Relaxed structures from a DFT study of Zr on Ru's site at the basal ⟨a⟩ edge dislocation in Ru (P63/mmc)

They can include metastable forms and reference structures, such as a clean host or a free molecule. Learned potentials proposed many of the starting structures, and made any amorphous part.

The defect in the dipole's cell (Ru743Zr), relaxed in PBEsol with the first 500 atoms held:
744
Lattice="41.8698 0 0 0.0729 25.5336 2.3305 0 0 9.3219" pbc="T T T"
Ru 9.901 5.577 0.554
Ru 4.471 1.298 0.74
Ru 15.733 1.311 0.733
Ru 7.262 1.406 0.698
Ru 10.095 1.443 0.69
Ru 12.938 1.419 0.696
Ru 4.173 5.471 0.749
Ru 16.022 5.474 0.738
Ru 7.103 5.578 0.681
Ru 13.245 5.621 0.669
Ru 26.88 0.746 0.822
Ru 29.653 0.678 0.839
Ru 32.44 0.684 0.839
Ru 35.215 0.752 0.82
Ru 24.102 0.865 0.804
Ru 37.989 0.869 0.803
Ru 21.319 1.009 0.784
Ru 40.768 1.008 0.784
Ru 1.676 1.15 0.764
Ru 18.534 1.159 0.763
Ru 29.698 4.915 0.788
Ru 32.416 4.92 0.789
Ru 26.981 4.971 0.786
Ru 35.134 4.976 0.785
Ru 24.264 5.072 0.781
Ru 37.849 5.077 0.781
Ru 21.541 5.201 0.775
Ru 40.57 5.202 0.775
Ru 1.43 5.335 0.768
Ru 18.815 5.339 0.767
Ru 8.628 3.496 1.405
Ru 11.547 3.532 1.365
Ru 0.19 3.17 1.537
Ru 20.036 3.173 1.536
Ru 2.963 3.311 1.514
Ru 17.249 3.324 1.504
Ru 5.788 3.47 1.456
Ru 14.428 3.473 1.461
Ru 36.436 7.144 1.549
Ru 38.963 11.541 1.546
Ru 28.304 2.821 1.577
Ru 31.051 2.791 1.58
Ru 33.801 2.825 1.576
Ru 25.554 2.906 1.566
Ru 36.548 2.911 1.566
Ru 22.799 3.031 1.552
Ru 39.3 3.033 1.553
Ru 39.115 7.257 1.551
Ru 20.35 7.39 1.56
Ru 41.782 7.389 1.557
Ru 2.553 7.53 1.575
Ru 17.712 7.539 1.58
Ru 5.15 7.698 1.622
Ru 15.136 7.723 1.636
Ru 41.578 11.687 1.561
Ru 2.316 11.837 1.58
Ru 17.971 11.848 1.583
Ru 4.92 11.984 1.602
Ru 15.368 11.998 1.605
Ru 7.533 12.089 1.621
Ru 10.146 12.115 1.636
Ru 12.755 12.094 1.623
Ru 41.43 16 1.55
Ru 2.19 16.139 1.56
Ru 4.835 16.262 1.568
Ru 7.493 16.35 1.574
Ru 15.468 16.273 1.569
Ru 10.153 16.38 1.577
Ru 12.812 16.356 1.575
Ru 7.663 7.888 1.708
Ru 12.62 7.874 1.74
Ru 10.159 7.818 1.769
Ru 11.422 5.6 2.842
Ru 8.68 5.588 2.918
Ru 8.665 1.425 3.028
Ru 11.523 1.447 3.008
Ru 14.332 1.374 3.049
Ru 5.598 5.536 3.048
Ru 25.491 0.802 3.143
Ru 36.601 0.806 3.144
Ru 22.711 0.936 3.125
Ru 39.378 0.937 3.123
Ru 0.287 1.079 3.105
Ru 19.927 1.083 3.104
Ru 3.072 1.224 3.084
Ru 17.135 1.235 3.081
Ru 5.876 1.366 3.051
Ru 31.057 4.91 3.119
Ru 33.775 4.941 3.117
Ru 25.622 5.018 3.114
Ru 36.492 5.023 3.114
Ru 22.904 5.135 3.109
Ru 39.209 5.138 3.109
Ru 0.062 5.268 3.103
Ru 20.179 5.269 3.102
Ru 2.804 5.402 3.094
Ru 17.424 5.408 3.087
Ru 14.637 5.551 3.055
Ru 39.031 9.393 3.096
Ru 41.662 9.532 3.106
Ru 2.405 9.682 3.123
Ru 17.877 9.694 3.126
Ru 41.514 13.845 3.095
Ru 2.259 13.991 3.11
Ru 4.883 14.128 3.126
Ru 15.413 14.139 3.127
Ru 7.516 14.218 3.138
Ru 12.781 14.225 3.141
Ru 10.149 14.255 3.145
Ru 41.309 18.143 3.099
Ru 2.106 18.274 3.105
Ru 18.208 18.285 3.106
Ru 4.784 18.389 3.108
Ru 15.529 18.399 3.109
Ru 7.47 18.469 3.11
Ru 10.157 18.503 3.111
Ru 12.845 18.476 3.11
Ru 38.25 22.219 3.148
Ru 41.029 22.362 3.119
Ru 1.918 22.499 3.104
Ru 18.419 22.509 3.104
Ru 4.67 22.621 3.091
Ru 15.664 22.633 3.09
Ru 7.418 22.709 3.08
Ru 10.166 22.745 3.076
Ru 12.916 22.717 3.08
Ru 28.269 0.706 3.165
Ru 31.045 0.668 3.172
Ru 33.83 0.711 3.159
Ru 4.992 9.849 3.151
Ru 15.295 9.866 3.158
Ru 7.577 9.971 3.202
Ru 10.145 9.992 3.228
Ru 12.716 9.982 3.209
Ru 10.095 3.496 3.707
Ru 12.965 3.523 3.729
Ru 4.374 3.387 3.818
Ru 15.847 3.402 3.819
Ru 7.219 3.535 3.766
Ru 6.004 24.78 3.836
Ru 14.339 24.794 3.835
Ru 8.776 24.852 3.818
Ru 11.563 24.857 3.816
Ru 29.679 2.797 3.911
Ru 32.426 2.8 3.909
Ru 26.929 2.857 3.902
Ru 35.174 2.863 3.902
Ru 24.178 2.965 3.89
Ru 37.924 2.969 3.89
Ru 21.42 3.101 3.875
Ru 40.679 3.101 3.876
Ru 1.574 3.241 3.858
Ru 18.645 3.248 3.851
Ru 35.094 7.098 3.878
Ru 37.776 7.198 3.88
Ru 21.679 7.32 3.885
Ru 40.451 7.322 3.884
Ru 1.236 7.458 3.894
Ru 19.028 7.463 3.896
Ru 3.858 7.61 3.922
Ru 16.419 7.627 3.931
Ru 40.271 11.614 3.884
Ru 1.012 11.762 3.901
Ru 3.618 11.914 3.922
Ru 16.671 11.926 3.925
Ru 6.225 12.043 3.942
Ru 14.065 12.057 3.946
Ru 40.121 15.926 3.873
Ru 0.873 16.07 3.886
Ru 3.511 16.205 3.895
Ru 16.792 16.215 3.895
Ru 6.163 16.311 3.901
Ru 14.141 16.321 3.902
Ru 8.823 16.374 3.906
Ru 11.482 16.376 3.906
Ru 39.795 20.197 3.889
Ru 0.649 20.329 3.881
Ru 3.369 20.455 3.876
Ru 16.955 20.466 3.876
Ru 6.086 20.557 3.871
Ru 8.803 20.618 3.868
Ru 11.521 20.618 3.868
Ru 14.239 20.567 3.871
Ru 36.747 24.236 3.919
Ru 39.541 24.381 3.892
Ru 0.451 24.524 3.873
Ru 19.899 24.53 3.872
Ru 3.228 24.663 3.855
Ru 17.116 24.674 3.852
Ru 6.408 7.809 3.983
Ru 13.884 7.835 4.021
Ru 8.841 12.116 3.961
Ru 11.449 12.112 3.962
Ru 8.9 7.882 4.086
Ru 11.399 7.853 4.086
Ru 10.269 5.571 5.209
Ru 13.051 5.58 5.301
Ru 21.319 1.009 5.445
Ru 40.768 1.008 5.445
Ru 1.677 1.151 5.426
Ru 18.533 1.158 5.423
Ru 4.471 1.296 5.399
Ru 15.732 1.314 5.398
Ru 7.263 1.408 5.362
Ru 10.099 1.441 5.35
Ru 12.938 1.415 5.354
Ru 29.699 4.918 5.45
Ru 32.417 4.917 5.449
Ru 26.981 4.971 5.446
Ru 35.133 4.976 5.447
Ru 24.264 5.072 5.442
Ru 37.85 5.078 5.442
Ru 21.542 5.2 5.436
Ru 40.57 5.203 5.437
Ru 1.424 5.335 5.429
Ru 18.805 5.34 5.428
Ru 4.2 5.466 5.408
Ru 16.055 5.485 5.403
Ru 6.974 5.611 5.356
Ru 37.711 9.328 5.423
Ru 40.349 9.462 5.431
Ru 1.101 9.605 5.444
Ru 19.177 9.613 5.447
Ru 40.21 13.77 5.416
Ru 0.951 13.918 5.433
Ru 3.57 14.062 5.449
Ru 39.986 18.074 5.423
Ru 0.77 18.21 5.434
Ru 3.444 18.335 5.437
Ru 16.87 18.346 5.438
Ru 6.126 18.435 5.439
Ru 14.188 18.442 5.44
Ru 8.813 18.493 5.441
Ru 11.502 18.498 5.441
Ru 0.54 22.431 5.442
Ru 19.799 22.439 5.442
Ru 3.295 22.563 5.428
Ru 17.041 22.574 5.428
Ru 6.044 22.671 5.416
Ru 8.793 22.734 5.408
Ru 11.54 22.739 5.406
Ru 14.29 22.681 5.415
Ru 26.879 0.745 5.482
Ru 29.655 0.68 5.501
Ru 32.442 0.682 5.499
Ru 35.215 0.753 5.481
Ru 24.102 0.865 5.465
Ru 37.99 0.869 5.463
Ru 3.703 9.761 5.466
Ru 16.585 9.782 5.469
Ru 6.28 9.925 5.505
Ru 14.003 9.938 5.516
Ru 16.725 14.076 5.45
Ru 6.198 14.183 5.463
Ru 8.833 14.246 5.474
Ru 14.098 14.19 5.466
Ru 11.465 14.251 5.474
Ru 39.644 22.291 5.46
Ru 8.864 9.995 5.552
Ru 11.425 9.997 5.553
Ru 8.654 3.524 6.037
Ru 5.778 3.46 6.131
Ru 11.563 3.492 6.06
Ru 14.411 3.491 6.104
Ru 10.173 24.868 6.145
Ru 28.303 2.821 6.237
Ru 31.052 2.791 6.241
Ru 33.8 2.825 6.238
Ru 25.555 2.905 6.227
Ru 36.549 2.911 6.227
Ru 22.8 3.03 6.213
Ru 39.301 3.033 6.214
Ru 0.189 3.17 6.199
Ru 20.034 3.174 6.195
Ru 2.968 3.313 6.171
Ru 17.253 3.323 6.17
Ru 36.436 7.144 6.209
Ru 39.115 7.258 6.212
Ru 20.35 7.39 6.219
Ru 41.782 7.389 6.219
Ru 2.556 7.528 6.234
Ru 17.717 7.541 6.242
Ru 38.963 11.541 6.207
Ru 41.578 11.687 6.222
Ru 2.316 11.837 6.241
Ru 17.971 11.849 6.244
Ru 41.43 15.999 6.211
Ru 2.19 16.139 6.221
Ru 4.835 16.262 6.229
Ru 7.493 16.349 6.235
Ru 15.468 16.273 6.23
Ru 10.152 16.38 6.238
Ru 12.812 16.356 6.235
Ru 38.414 20.13 6.224
Ru 41.158 20.264 6.215
Ru 2.01 20.394 6.209
Ru 18.316 20.404 6.209
Ru 4.727 20.509 6.204
Ru 15.597 20.52 6.204
Ru 7.445 20.594 6.2
Ru 10.162 20.626 6.198
Ru 12.879 20.6 6.2
Ru 38.146 24.308 6.234
Ru 21.291 24.456 6.213
Ru 40.931 24.453 6.213
Ru 1.84 24.595 6.194
Ru 18.507 24.604 6.193
Ru 4.617 24.726 6.174
Ru 15.727 24.736 6.174
Ru 7.388 24.823 6.159
Ru 12.949 24.831 6.153
Ru 5.148 7.696 6.282
Ru 15.139 7.734 6.302
Ru 4.92 11.984 6.263
Ru 15.369 11.998 6.266
Ru 7.533 12.088 6.28
Ru 10.145 12.115 6.297
Ru 12.755 12.094 6.286
Ru 35.341 24.166 6.268
Ru 10.139 7.82 6.431
Ru 7.669 7.877 6.381
Ru 12.633 7.89 6.387
Ru 8.727 5.606 7.514
Ru 11.46 5.591 7.553
Ru 3.073 1.223 7.745
Ru 17.135 1.237 7.741
Ru 5.872 1.363 7.715
Ru 8.673 1.441 7.674
Ru 11.529 1.432 7.689
Ru 14.325 1.382 7.705
Ru 5.578 5.539 7.727
Ru 14.614 5.551 7.693
Ru 7.418 22.709 7.742
Ru 10.167 22.744 7.737
Ru 12.915 22.716 7.74
Ru 28.265 0.705 7.822
Ru 31.051 0.667 7.833
Ru 33.826 0.711 7.824
Ru 25.493 0.8 7.807
Ru 36.601 0.808 7.803
Ru 22.712 0.935 7.785
Ru 39.378 0.937 7.785
Ru 0.286 1.079 7.766
Ru 19.926 1.083 7.765
Ru 31.057 4.91 7.78
Ru 33.775 4.941 7.779
Ru 25.622 5.018 7.775
Ru 36.492 5.023 7.775
Ru 22.904 5.135 7.77
Ru 39.209 5.138 7.77
Ru 0.06 5.268 7.764
Ru 20.178 5.269 7.763
Ru 2.807 5.401 7.752
Ru 17.427 5.41 7.752
Ru 39.031 9.393 7.757
Ru 41.662 9.532 7.768
Ru 2.405 9.682 7.783
Ru 17.878 9.694 7.788
Ru 4.992 9.846 7.812
Ru 15.296 9.871 7.82
Ru 41.515 13.844 7.756
Ru 2.259 13.991 7.771
Ru 4.883 14.127 7.786
Ru 15.413 14.14 7.789
Ru 7.516 14.219 7.8
Ru 12.781 14.225 7.801
Ru 10.149 14.255 7.806
Ru 41.309 18.143 7.761
Ru 2.105 18.275 7.767
Ru 18.207 18.285 7.767
Ru 4.785 18.389 7.769
Ru 15.53 18.399 7.77
Ru 7.469 18.47 7.771
Ru 10.158 18.503 7.772
Ru 12.845 18.476 7.771
Ru 38.255 22.221 7.804
Ru 41.028 22.362 7.781
Ru 1.919 22.499 7.765
Ru 18.419 22.508 7.765
Ru 4.671 22.622 7.751
Ru 15.664 22.633 7.752
Ru 7.572 9.978 7.861
Ru 10.147 9.992 7.889
Ru 12.711 9.979 7.872
Ru 7.233 3.523 8.403
Ru 10.09 3.501 8.373
Ru 12.978 3.547 8.415
Ru 21.419 3.101 8.536
Ru 40.678 3.101 8.538
Ru 1.576 3.241 8.517
Ru 18.647 3.249 8.515
Ru 4.365 3.387 8.488
Ru 15.836 3.402 8.469
Ru 35.094 7.1 8.539
Ru 37.776 7.197 8.541
Ru 21.679 7.32 8.545
Ru 40.451 7.322 8.545
Ru 40.271 11.614 8.545
Ru 40.12 15.926 8.534
Ru 0.873 16.071 8.547
Ru 39.789 20.197 8.549
Ru 0.649 20.33 8.542
Ru 3.37 20.455 8.537
Ru 16.956 20.466 8.537
Ru 6.086 20.557 8.532
Ru 8.803 20.615 8.529
Ru 11.521 20.622 8.529
Ru 14.238 20.566 8.532
Ru 0.45 24.524 8.534
Ru 19.899 24.531 8.533
Ru 3.229 24.663 8.515
Ru 17.116 24.675 8.513
Ru 6.003 24.781 8.498
Ru 8.778 24.85 8.479
Ru 14.338 24.793 8.495
Ru 11.565 24.858 8.479
Ru 29.678 2.797 8.571
Ru 32.425 2.8 8.572
Ru 26.929 2.857 8.563
Ru 35.175 2.863 8.563
Ru 24.178 2.964 8.551
Ru 37.923 2.969 8.551
Ru 1.237 7.458 8.554
Ru 19.03 7.463 8.559
Ru 3.858 7.607 8.583
Ru 16.42 7.631 8.595
Ru 1.012 11.762 8.562
Ru 3.618 11.912 8.583
Ru 16.671 11.928 8.587
Ru 6.224 12.047 8.604
Ru 8.841 12.112 8.62
Ru 11.449 12.118 8.625
Ru 14.064 12.053 8.607
Ru 3.511 16.204 8.556
Ru 16.792 16.216 8.557
Ru 6.163 16.312 8.562
Ru 14.141 16.32 8.564
Ru 8.823 16.373 8.567
Ru 11.483 16.377 8.567
Ru 36.747 24.234 8.578
Ru 39.541 24.382 8.554
Ru 6.411 7.811 8.66
Ru 13.888 7.837 8.66
Ru 8.905 7.877 8.739
Ru 11.405 7.865 8.753
Ru 37.71 9.328 10.084
Ru 40.349 9.461 10.092
Ru 1.102 9.605 10.105
Ru 19.177 9.613 10.107
Ru 3.701 9.763 10.126
Ru 16.581 9.779 10.133
Ru 40.21 13.77 10.077
Ru 0.951 13.918 10.094
Ru 3.57 14.063 10.11
Ru 16.725 14.075 10.112
Ru 6.198 14.181 10.124
Ru 8.833 14.248 10.134
Ru 11.465 14.249 10.136
Ru 14.098 14.192 10.126
Ru 39.985 18.074 10.086
Ru 0.77 18.21 10.094
Ru 3.444 18.335 10.098
Ru 16.87 18.346 10.099
Ru 6.126 18.434 10.101
Ru 14.188 18.444 10.101
Ru 8.813 18.495 10.102
Ru 11.502 18.497 10.102
Ru 39.642 22.291 10.123
Ru 0.54 22.431 10.102
Ru 19.8 22.439 10.104
Ru 3.295 22.563 10.089
Ru 17.041 22.575 10.089
Ru 6.044 22.671 10.077
Ru 8.793 22.735 10.068
Ru 11.541 22.739 10.069
Ru 14.289 22.68 10.076
Ru 6.283 9.923 10.167
Ru 14.004 9.938 10.177
Ru 8.863 10.001 10.21
Ru 11.424 9.991 10.218
Ru 4.617 24.724 10.837
Ru 15.725 24.739 10.833
Ru 7.392 24.823 10.816
Ru 12.953 24.833 10.817
Ru 10.167 24.869 10.807
Ru 38.411 20.131 10.888
Ru 41.159 20.264 10.876
Ru 2.01 20.394 10.87
Ru 18.316 20.404 10.87
Ru 4.728 20.509 10.865
Ru 15.597 20.52 10.865
Ru 7.445 20.593 10.861
Ru 10.162 20.626 10.859
Ru 12.88 20.6 10.861
Ru 35.346 24.169 10.926
Ru 38.145 24.309 10.896
Ru 21.292 24.456 10.874
Ru 40.932 24.453 10.874
Ru 1.84 24.595 10.855
Ru 18.506 24.604 10.854
Ru 31.097 15.543 1.418
Ru 33.651 15.558 1.448
Ru 31.063 7.029 1.546
Ru 25.69 7.134 1.548
Ru 28.376 7.064 1.545
Ru 33.752 7.064 1.546
Ru 28.438 11.316 1.511
Ru 31.078 11.267 1.515
Ru 33.709 11.313 1.515
Ru 25.798 11.378 1.532
Ru 36.339 11.406 1.529
Ru 23.179 11.527 1.543
Zr 28.516 15.597 1.451
Ru 25.881 15.654 1.49
Ru 36.222 15.689 1.501
Ru 23.327 15.835 1.52
Ru 38.818 15.852 1.534
Ru 20.734 16.001 1.546
Ru 23.012 7.251 1.55
Ru 20.573 11.688 1.561
Ru 18.106 16.15 1.561
Ru 29.765 19.974 1.826
Ru 31.046 17.675 2.882
Ru 33.537 17.662 2.924
Ru 28.535 17.794 2.934
Ru 31.061 13.426 3.01
Ru 33.686 13.447 3.032
Ru 25.854 13.533 3.042
Ru 26.045 17.756 2.98
Ru 36.066 17.84 3.034
Ru 28.34 4.935 3.117
Ru 28.408 9.178 3.08
Ru 31.068 9.155 3.077
Ru 33.729 9.185 3.081
Ru 25.752 9.261 3.086
Ru 36.386 9.271 3.088
Ru 23.107 9.384 3.094
Ru 20.481 9.532 3.107
Ru 28.458 13.394 3.058
Ru 36.299 13.55 3.051
Ru 23.242 13.68 3.067
Ru 38.905 13.696 3.076
Ru 20.641 13.844 3.09
Ru 18.032 14.001 3.11
Ru 23.489 17.993 3.07
Ru 38.663 18.003 3.082
Ru 20.865 18.149 3.096
Ru 21.189 22.364 3.125
Ru 26.843 22.032 3.237
Ru 35.445 22.075 3.189
Ru 23.974 22.211 3.152
Ru 32.579 22.013 3.279
Ru 29.704 22.084 3.279
Ru 29.764 11.271 3.843
Ru 32.388 11.293 3.839
Ru 32.355 15.542 3.757
Ru 27.185 15.599 3.826
Ru 29.8 15.556 3.796
Ru 34.939 15.611 3.81
Ru 24.617 15.74 3.844
Ru 37.516 15.773 3.848
Ru 29.72 7.033 3.874
Ru 32.407 7.041 3.875
Ru 27.032 7.089 3.875
Ru 24.35 7.189 3.878
Ru 27.113 11.328 3.853
Ru 35.023 11.352 3.852
Ru 24.492 11.457 3.863
Ru 37.652 11.472 3.868
Ru 21.876 11.608 3.881
Ru 19.27 11.767 3.903
Ru 22.033 15.921 3.869
Ru 19.422 16.077 3.884
Ru 25.169 20.041 3.916
Ru 37.022 20.066 3.909
Ru 22.423 20.199 3.889
Ru 19.677 20.339 3.882
Ru 25.493 24.218 3.924
Ru 22.688 24.379 3.897
Ru 34.24 19.924 3.963
Ru 28.283 24.127 3.971
Ru 31.142 24.108 3.972
Ru 33.959 24.128 3.956
Ru 28.352 19.988 4.127
Ru 31.033 19.971 4.113
Ru 29.806 17.711 5.228
Ru 32.313 17.665 5.198
Ru 32.379 13.421 5.349
Ru 27.321 17.717 5.264
Ru 34.807 17.727 5.332
Ru 27.079 9.207 5.415
Ru 29.739 9.154 5.41
Ru 32.4 9.16 5.409
Ru 35.058 9.223 5.414
Ru 24.426 9.317 5.42
Ru 21.792 9.457 5.429
Ru 29.772 13.422 5.352
Ru 27.15 13.471 5.37
Ru 34.996 13.492 5.372
Ru 24.542 13.602 5.387
Ru 37.603 13.619 5.394
Ru 21.941 13.763 5.41
Ru 19.337 13.924 5.432
Ru 24.785 17.903 5.374
Ru 37.36 17.924 5.392
Ru 22.185 18.074 5.416
Ru 19.538 18.219 5.431
Ru 25.378 22.129 5.504
Ru 36.847 22.146 5.499
Ru 22.578 22.289 5.47
Ru 28.257 22.046 5.615
Ru 34.008 22.003 5.553
Ru 31.148 22.052 5.612
Ru 31.076 15.549 6.082
Ru 28.497 15.556 6.093
Ru 33.644 15.565 6.109
Ru 31.064 7.03 6.206
Ru 25.69 7.135 6.207
Ru 28.375 7.056 6.207
Ru 33.752 7.064 6.207
Ru 23.011 7.25 6.211
Ru 28.439 11.308 6.172
Ru 31.074 11.277 6.167
Ru 33.706 11.317 6.176
Ru 25.803 11.389 6.184
Ru 36.339 11.406 6.19
Ru 23.183 11.53 6.203
Ru 20.573 11.688 6.222
Ru 25.91 15.665 6.151
Ru 36.227 15.686 6.162
Ru 23.328 15.836 6.184
Ru 38.816 15.851 6.193
Ru 20.731 16.002 6.207
Ru 18.109 16.149 6.222
Ru 23.802 20.128 6.234
Ru 21.04 20.269 6.215
Ru 24.086 24.3 6.24
Ru 26.581 19.989 6.283
Ru 35.626 19.997 6.27
Ru 29.709 24.097 6.316
Ru 32.561 24.117 6.292
Ru 26.879 24.173 6.274
Ru 32.563 19.952 6.41
Ru 29.823 19.97 6.46
Ru 31.056 17.735 7.515
Ru 33.555 17.649 7.605
Ru 28.564 17.661 7.57
Ru 31.071 9.149 7.736
Ru 28.409 9.18 7.74
Ru 33.728 9.184 7.742
Ru 25.749 9.254 7.744
Ru 36.386 9.271 7.749
Ru 28.465 13.447 7.696
Ru 31.073 13.415 7.676
Ru 33.687 13.446 7.691
Ru 25.845 13.525 7.706
Ru 36.301 13.549 7.712
Ru 23.243 13.681 7.728
Ru 38.906 13.696 7.736
Ru 26.048 17.795 7.669
Ru 36.07 17.835 7.692
Ru 23.493 17.994 7.726
Ru 38.667 18.001 7.742
Ru 28.34 4.936 7.778
Ru 23.107 9.383 7.754
Ru 20.481 9.532 7.767
Ru 20.64 13.844 7.751
Ru 18.032 14.001 7.772
Ru 20.863 18.148 7.755
Ru 23.981 22.211 7.822
Ru 21.184 22.365 7.783
Ru 32.601 22.049 7.916
Ru 26.797 22.073 7.865
Ru 35.437 22.066 7.86
Ru 29.703 22.015 7.965
Ru 32.352 15.535 8.422
Ru 27.198 15.604 8.411
Ru 29.803 15.566 8.377
Ru 29.718 7.033 8.536
Ru 32.408 7.037 8.537
Ru 27.033 7.088 8.537
Ru 24.35 7.187 8.54
Ru 27.124 11.327 8.494
Ru 29.755 11.269 8.486
Ru 32.389 11.292 8.5
Ru 35.023 11.353 8.513
Ru 24.492 11.454 8.524
Ru 37.652 11.47 8.529
Ru 21.877 11.608 8.543
Ru 34.937 15.612 8.467
Ru 24.628 15.746 8.498
Ru 37.519 15.77 8.511
Ru 22.033 15.92 8.527
Ru 19.424 16.077 8.545
Ru 19.68 20.339 8.543
Ru 19.271 11.767 8.563
Ru 28.033 19.949 8.648
Ru 34.128 19.961 8.634
Ru 25.223 20.066 8.591
Ru 37.047 20.061 8.569
Ru 22.407 20.198 8.551
Ru 28.287 24.122 8.625
Ru 31.133 24.099 8.632
Ru 33.964 24.133 8.622
Ru 25.487 24.229 8.592
Ru 22.687 24.377 8.556
Ru 31.348 19.952 8.767
Ru 29.827 17.897 9.775
Ru 32.298 17.652 9.896
Ru 27.317 17.757 9.932
Ru 27.139 13.422 10.016
Ru 29.786 13.359 9.991
Ru 32.383 13.416 10.016
Ru 35 13.487 10.032
Ru 24.539 13.592 10.046
Ru 34.801 17.731 9.971
Ru 24.779 17.892 10.021
Ru 27.079 9.213 10.072
Ru 29.738 9.157 10.068
Ru 32.401 9.158 10.069
Ru 35.059 9.221 10.075
Ru 24.424 9.312 10.079
Ru 21.791 9.456 10.091
Ru 37.603 13.622 10.056
Ru 21.938 13.764 10.071
Ru 19.337 13.924 10.093
Ru 37.36 17.925 10.056
Ru 22.18 18.074 10.076
Ru 19.539 18.218 10.094
Ru 22.575 22.288 10.127
Ru 28.253 22.002 10.24
Ru 33.995 22.015 10.234
Ru 25.392 22.134 10.183
Ru 36.855 22.145 10.153
Ru 31.147 22.045 10.268
Ru 35.633 19.997 10.914
Ru 23.798 20.125 10.889
Ru 21.042 20.269 10.877
Ru 26.897 24.152 10.944
Ru 24.085 24.298 10.902
Ru 26.619 19.992 10.969
Ru 29.697 24.111 10.952
Ru 32.555 24.101 10.966
Ru 32.566 19.939 11.1
